Relaxed structures from a DFT study of W(C2H5)F4 adsorbed on W(110)

They can include metastable forms and reference structures, such as a clean host or a free molecule. Learned potentials proposed many of the starting structures, and made any amorphous part.

A slab (C2F4H5W65), relaxed in rev-vdW-DF2 with the first 32 atoms held:
76
Lattice="10.9878 0 0 -3.6626 10.3594 0 0 0 25" pbc="T T F"
W 0 0 6
W 2.747 0 6
W 5.494 0 6
W 8.241 0 6
W -0.916 2.59 6
W 1.831 2.59 6
W 4.578 2.59 6
W 7.325 2.59 6
W -1.831 5.18 6
W 0.916 5.18 6
W 3.663 5.18 6
W 6.41 5.18 6
W -2.747 7.769 6
W 0 7.769 6
W 2.747 7.769 6
W 5.494 7.769 6
W 0.916 1.295 8.243
W 3.663 1.295 8.243
W 6.41 1.295 8.243
W 9.156 1.295 8.243
W 0 3.885 8.243
W 2.747 3.885 8.243
W 5.494 3.885 8.243
W 8.241 3.885 8.243
W -0.916 6.475 8.243
W 1.831 6.475 8.243
W 4.578 6.475 8.243
W 7.325 6.475 8.243
W -1.831 9.064 8.243
W 0.916 9.064 8.243
W 3.663 9.064 8.243
W 6.41 9.064 8.243
W 5.475 0.012 10.501
W 8.215 0.018 10.496
W 10.97 0.004 10.484
W -0.915 2.59 10.487
W 1.849 2.576 10.501
W 4.577 2.589 10.489
W 7.311 2.602 10.498
W -1.812 5.174 10.48
W 0.942 5.162 10.495
W 3.683 5.169 10.501
W 6.427 5.208 10.46
W -2.747 7.77 10.493
W 0.01 7.755 10.484
W 2.747 7.77 10.487
W 5.48 7.785 10.482
W -0.934 10.332 10.461
W 0.853 1.275 12.637
W 8.31 3.897 12.629
W 1.837 6.464 12.649
W 4.568 6.534 12.647
W 7.346 6.511 12.602
W -1.854 9.036 12.617
W 0.917 8.999 12.638
W 3.592 1.195 12.698
W 9.14 1.298 12.652
W 0.02 3.875 12.65
W 5.552 3.967 12.715
W -0.898 6.457 12.654
W 3.648 9.079 12.651
W 6.387 9.078 12.655
W 6.358 1.324 12.777
W 2.794 3.848 12.776
H 6.586 4.737 14.386
W 4.552 2.611 14.743
F 3.39 0.869 14.822
F 6.17 1.391 14.935
F 2.886 3.736 14.944
C 5.859 4.285 15.162
H 4.503 6.007 15.222
H 6.578 3.759 15.818
C 5.207 5.462 15.889
H 5.954 6.187 16.251
F 4.439 2.503 16.678
H 4.614 5.107 16.745

A slab (C2F4H5W65), relaxed in rev-vdW-DF2 with the first 32 atoms held:
76
Lattice="10.9878 0 0 -3.6626 10.3594 0 0 0 25" pbc="T T F"
W 0 0 6
W 2.747 0 6
W 5.494 0 6
W 8.241 0 6
W -0.916 2.59 6
W 1.831 2.59 6
W 4.578 2.59 6
W 7.325 2.59 6
W -1.831 5.18 6
W 0.916 5.18 6
W 3.663 5.18 6
W 6.41 5.18 6
W -2.747 7.769 6
W 0 7.769 6
W 2.747 7.769 6
W 5.494 7.769 6
W 0.916 1.295 8.243
W 3.663 1.295 8.243
W 6.41 1.295 8.243
W 9.156 1.295 8.243
W 0 3.885 8.243
W 2.747 3.885 8.243
W 5.494 3.885 8.243
W 8.241 3.885 8.243
W -0.916 6.475 8.243
W 1.831 6.475 8.243
W 4.578 6.475 8.243
W 7.325 6.475 8.243
W -1.831 9.064 8.243
W 0.916 9.064 8.243
W 3.663 9.064 8.243
W 6.41 9.064 8.243
W 5.51 0.024 10.467
W -0.906 2.576 10.483
W 1.832 2.588 10.483
W 4.572 2.603 10.482
W 7.327 2.589 10.496
W 0.895 5.191 10.498
W 3.637 5.197 10.495
W 6.395 5.182 10.483
W 9.139 5.156 10.466
W -2.732 7.755 10.494
W 0.001 7.769 10.498
W 2.731 7.785 10.497
W 5.495 7.769 10.484
W -3.637 10.341 10.496
W -0.896 10.351 10.494
W 4.594 10.356 10.483
W 0.928 1.284 12.643
W 6.429 1.319 12.624
W 3.663 1.354 12.631
W 0.003 3.827 12.634
W 2.739 3.893 12.635
W 8.224 3.858 12.624
W 4.565 6.482 12.639
W 7.266 6.455 12.631
W 3.72 9.084 12.633
W 6.424 9.057 12.643
W 9.173 1.284 12.659
W 5.478 3.896 12.655
W -0.975 6.385 12.702
W 0.982 9.148 12.704
W 1.764 6.524 12.82
W -1.785 9.031 12.786
H 2.576 6.095 14.543
W 0.025 7.751 14.764
F -1.25 6.221 14.903
F -1.739 8.98 14.871
F 1.067 9.451 14.907
C 1.715 6.495 15.249
H 0.72 4.569 15.54
H 2.321 7.207 15.842
C 1.348 5.277 16.106
H 2.25 4.739 16.439
F -0.131 7.881 16.697
H 0.785 5.599 16.992

A slab (C2F4H5W65), relaxed in rev-vdW-DF2 with the first 32 atoms held:
76
Lattice="10.9878 0 0 -3.6626 10.3594 0 0 0 25" pbc="T T F"
W 0 0 6
W 2.747 0 6
W 5.494 0 6
W 8.241 0 6
W -0.916 2.59 6
W 1.831 2.59 6
W 4.578 2.59 6
W 7.325 2.59 6
W -1.831 5.18 6
W 0.916 5.18 6
W 3.663 5.18 6
W 6.41 5.18 6
W -2.747 7.769 6
W 0 7.769 6
W 2.747 7.769 6
W 5.494 7.769 6
W 0.916 1.295 8.243
W 3.663 1.295 8.243
W 6.41 1.295 8.243
W 9.156 1.295 8.243
W 0 3.885 8.243
W 2.747 3.885 8.243
W 5.494 3.885 8.243
W 8.241 3.885 8.243
W -0.916 6.475 8.243
W 1.831 6.475 8.243
W 4.578 6.475 8.243
W 7.325 6.475 8.243
W -1.831 9.064 8.243
W 0.916 9.064 8.243
W 3.663 9.064 8.243
W 6.41 9.064 8.243
W 0.002 -0.001 10.482
W 2.78 0.035 10.455
W -0.913 2.594 10.487
W 1.834 2.593 10.491
W 4.578 2.6 10.498
W 7.334 2.579 10.485
W 0.898 5.191 10.503
W 3.646 5.184 10.483
W 6.401 5.165 10.469
W 9.143 5.191 10.508
W 0.003 7.764 10.498
W 2.741 7.774 10.489
W 5.51 7.762 10.5
W 8.238 7.763 10.482
W 4.599 10.342 10.488
W 1.835 10.357 10.503
W 0.919 1.299 12.642
W 6.473 1.317 12.63
W 9.187 1.285 12.647
W 8.257 3.848 12.649
W 5.478 3.864 12.615
W 4.519 6.466 12.628
W -1.842 9.066 12.578
W 3.684 9.07 12.647
W 3.628 1.302 12.701
W 0.001 3.892 12.655
W 2.743 3.87 12.66
W 7.276 6.404 12.719
W 1.809 6.502 12.656
W 0.968 9.074 12.698
W -0.933 6.49 12.787
W 6.426 9.062 12.784
F 4.209 0.066 14.33
H 6.408 5.746 14.357
W -2.563 7.981 14.772
F -1.02 6.721 15.013
F 6.713 9.047 14.989
C 7.136 6.287 15.112
H 8.491 4.58 15.336
H 6.366 6.818 15.706
C 7.761 5.155 15.935
F -1.767 9.118 16.061
H 6.982 4.461 16.288
H 8.299 5.538 16.816

A slab (C2F4H5W65), relaxed in rev-vdW-DF2 with the first 32 atoms held:
76
Lattice="10.9878 0 0 -3.6626 10.3594 0 0 0 25" pbc="T T F"
W 0 0 6
W 2.747 0 6
W 5.494 0 6
W 8.241 0 6
W -0.916 2.59 6
W 1.831 2.59 6
W 4.578 2.59 6
W 7.325 2.59 6
W -1.831 5.18 6
W 0.916 5.18 6
W 3.663 5.18 6
W 6.41 5.18 6
W -2.747 7.769 6
W 0 7.769 6
W 2.747 7.769 6
W 5.494 7.769 6
W 0.916 1.295 8.243
W 3.663 1.295 8.243
W 6.41 1.295 8.243
W 9.156 1.295 8.243
W 0 3.885 8.243
W 2.747 3.885 8.243
W 5.494 3.885 8.243
W 8.241 3.885 8.243
W -0.916 6.475 8.243
W 1.831 6.475 8.243
W 4.578 6.475 8.243
W 7.325 6.475 8.243
W -1.831 9.064 8.243
W 0.916 9.064 8.243
W 3.663 9.064 8.243
W 6.41 9.064 8.243
W 2.739 0.016 10.483
W 5.502 0.005 10.491
W 1.804 2.605 10.498
W 4.564 2.592 10.485
W 7.309 2.563 10.475
W 10.056 2.6 10.503
W 0.894 5.195 10.498
W 3.66 5.177 10.483
W 6.418 5.161 10.494
W 9.152 5.168 10.483
W -2.728 7.758 10.504
W 0.016 7.807 10.454
W 2.762 7.764 10.478
W 5.513 7.754 10.489
W 4.589 10.346 10.486
W -3.653 10.356 10.496
W 9.161 1.241 12.64
W 3.64 1.306 12.647
W 6.399 1.276 12.627
W 5.441 3.859 12.64
W 1.884 6.48 12.637
W 4.573 6.462 12.647
W 0.952 9.082 12.617
W 0.907 1.303 12.656
W 8.184 3.815 12.707
W 2.734 3.888 12.651
W 7.32 6.424 12.74
W -0.849 6.579 12.704
W 3.689 9.044 12.652
W 6.408 9.045 12.653
W -1.862 9.079 12.695
W -0.036 3.937 12.789
W -1.831 5.344 14.71
C -1.081 7.74 14.702
H -1.794 8.671 14.653
H 0.886 8.809 14.833
F 8.231 3.545 14.896
F -0.201 4.089 14.906
F 7.397 6.358 14.916
C 0.181 8.187 15.445
H -1.735 7.321 15.515
H 0.768 7.322 15.785
H -0.058 8.82 16.317
F -1.644 5.492 16.642

A slab (C2F4H5W65), relaxed in rev-vdW-DF2 with the first 32 atoms held:
76
Lattice="10.9878 0 0 -3.6626 10.3594 0 0 0 25" pbc="T T F"
W 0 0 6
W 2.747 0 6
W 5.494 0 6
W 8.241 0 6
W -0.916 2.59 6
W 1.831 2.59 6
W 4.578 2.59 6
W 7.325 2.59 6
W -1.831 5.18 6
W 0.916 5.18 6
W 3.663 5.18 6
W 6.41 5.18 6
W -2.747 7.769 6
W 0 7.769 6
W 2.747 7.769 6
W 5.494 7.769 6
W 0.916 1.295 8.243
W 3.663 1.295 8.243
W 6.41 1.295 8.243
W 9.156 1.295 8.243
W 0 3.885 8.243
W 2.747 3.885 8.243
W 5.494 3.885 8.243
W 8.241 3.885 8.243
W -0.916 6.475 8.243
W 1.831 6.475 8.243
W 4.578 6.475 8.243
W 7.325 6.475 8.243
W -1.831 9.064 8.243
W 0.916 9.064 8.243
W 3.663 9.064 8.243
W 6.41 9.064 8.243
W 2.73 0.01 10.498
W 5.469 0.017 10.496
W 8.225 0.003 10.483
W -0.9 2.577 10.499
W 1.831 2.59 10.494
W 4.564 2.603 10.498
W 7.325 2.59 10.484
W -1.807 5.162 10.496
W 0.933 5.169 10.499
W 3.683 5.207 10.461
W 6.426 5.177 10.483
W -2.739 7.755 10.483
W 0 7.769 10.484
W 2.739 7.784 10.483
W 5.494 7.77 10.494
W 7.306 10.331 10.461
W 6.392 1.303 12.649
W 9.097 1.275 12.635
W 5.553 3.904 12.634
W 8.258 3.876 12.648
W -0.902 6.461 12.648
W 1.83 6.537 12.635
W 4.598 6.503 12.624
W -1.83 9.001 12.634
W 6.389 9.036 12.624
W 0.902 9.078 12.649
W 0.844 1.193 12.688
W 2.819 3.987 12.688
W 7.342 6.463 12.657
W 3.646 9.076 12.658
W 3.619 1.325 12.771
W 0.046 3.852 12.772
W 1.82 2.601 14.747
F 0.704 0.952 14.899
F 2.999 4.205 14.907
F 3.453 1.435 14.954
F 0.18 3.751 14.959
C 1.8 2.678 16.943
H 1.846 3.756 17.172
H 2.753 2.227 17.265
H -0.348 2.436 17.267
H 0.583 0.934 17.45
C 0.607 2.019 17.623
H 0.641 2.177 18.715
